Relaxed point defects in MgAgGaSe3 (I-42d)

Each is one defect in a periodic cell, named by the atoms that it adds and removes. Nearby atoms may have rearranged, and its site needn't be the most stable one. Unless it was free, the lattice is the bulk crystal's, which may come from another functional.

One Ga vacancy (Ag16Ga15Mg16Se48, net moment 1 μB), relaxed in r2SCAN+rVV10:
95
Lattice="0 11.9557 0 11.9557 0 0 14.9446 14.9446 -16.7474" pbc="T T T"
Mg 14.961 14.94 -16.734
Mg 23.916 17.926 -16.673
Mg 20.947 20.932 -16.722
Mg 17.95 23.907 -16.732
Se 19.328 16.282 -15.357
Se 16.575 19.566 -15.352
Se 25.319 16.287 -15.273
Se 22.549 19.6 -15.267
Se 19.325 22.274 -15.292
Se 25.301 22.31 -15.323
Se 16.572 25.541 -15.298
Se 22.553 25.54 -15.326
Ag 20.885 17.95 -14.075
Ag 14.936 17.993 -14.036
Ag 14.959 23.916 -14.011
Ag 20.95 23.913 -14.036
Ga 23.906 14.94 -13.861
Ga 17.968 14.953 -13.88
Ga 17.933 20.899 -13.879
Ga 23.933 20.979 -13.856
Se 19.353 13.468 -12.553
Se 22.497 16.447 -12.583
Se 16.576 16.467 -12.591
Se 13.332 13.452 -12.541
Se 19.309 19.421 -12.536
Se 13.357 19.5 -12.537
Se 16.553 22.38 -12.55
Se 22.556 22.454 -12.51
Ga 17.96 11.938 -11.293
Ga 11.925 17.977 -11.316
Ga 11.974 11.988 -11.182
Ga 17.924 17.93 -11.218
Ag 14.977 14.969 -11.126
Ag 20.915 20.94 -11.08
Ag 20.945 14.958 -11.012
Ag 14.942 20.963 -10.961
Se 16.563 13.283 -9.891
Se 13.336 16.64 -9.932
Se 19.324 10.626 -9.802
Se 10.577 19.304 -9.822
Se 13.371 10.696 -9.687
Se 10.635 13.363 -9.707
Se 19.263 16.556 -9.748
Se 16.55 19.265 -9.735
Mg 11.999 8.946 -8.386
Mg 17.895 9.034 -8.371
Mg 8.941 12.016 -8.361
Mg 17.843 14.888 -8.376
Mg 12.076 15.057 -8.382
Mg 8.965 17.938 -8.408
Mg 14.896 17.876 -8.378
Mg 14.976 12.131 -8.29
Se 7.59 7.598 -6.992
Se 10.294 10.32 -7.012
Se 14.094 14.192 -6.955
Se 15.839 15.884 -7.037
Se 10.342 16.366 -6.975
Se 13.574 7.551 -6.911
Se 16.301 10.427 -6.893
Se 7.541 13.543 -6.884
Ga 8.977 14.966 -5.571
Ag 12.023 5.838 -5.494
Ga 8.964 8.946 -5.534
Ga 14.942 8.972 -5.537
Ag 6.146 6.1 -5.407
Ag 11.735 11.706 -5.371
Ag 5.873 12.034 -5.37
Se 4.417 13.825 -4.251
Se 7.505 4.323 -4.175
Se 4.421 7.563 -4.156
Se 10.495 7.598 -4.218
Se 7.501 10.325 -4.184
Se 10.543 13.668 -4.248
Se 13.554 4.343 -4.104
Se 13.56 10.392 -4.126
Ga 5.997 2.879 -2.863
Ga 5.984 8.942 -2.885
Ga 11.983 8.995 -2.898
Ga 12.026 3.092 -2.843
Ag 9.062 12.013 -2.812
Ag 3.238 12.134 -2.752
Ag 9.009 5.978 -2.734
Ag 2.968 5.902 -2.562
Se 1.355 1.568 -1.451
Se 10.619 10.36 -1.456
Se 7.425 1.58 -1.413
Se 4.71 4.338 -1.388
Se 10.572 4.357 -1.382
Se 1.346 7.603 -1.427
Se 7.349 7.57 -1.447
Se 4.638 10.321 -1.437
Mg 2.995 2.969 -0.052
Mg 11.945 5.979 0
Mg 8.978 8.976 -0.033
Mg 6.012 11.943 -0.03
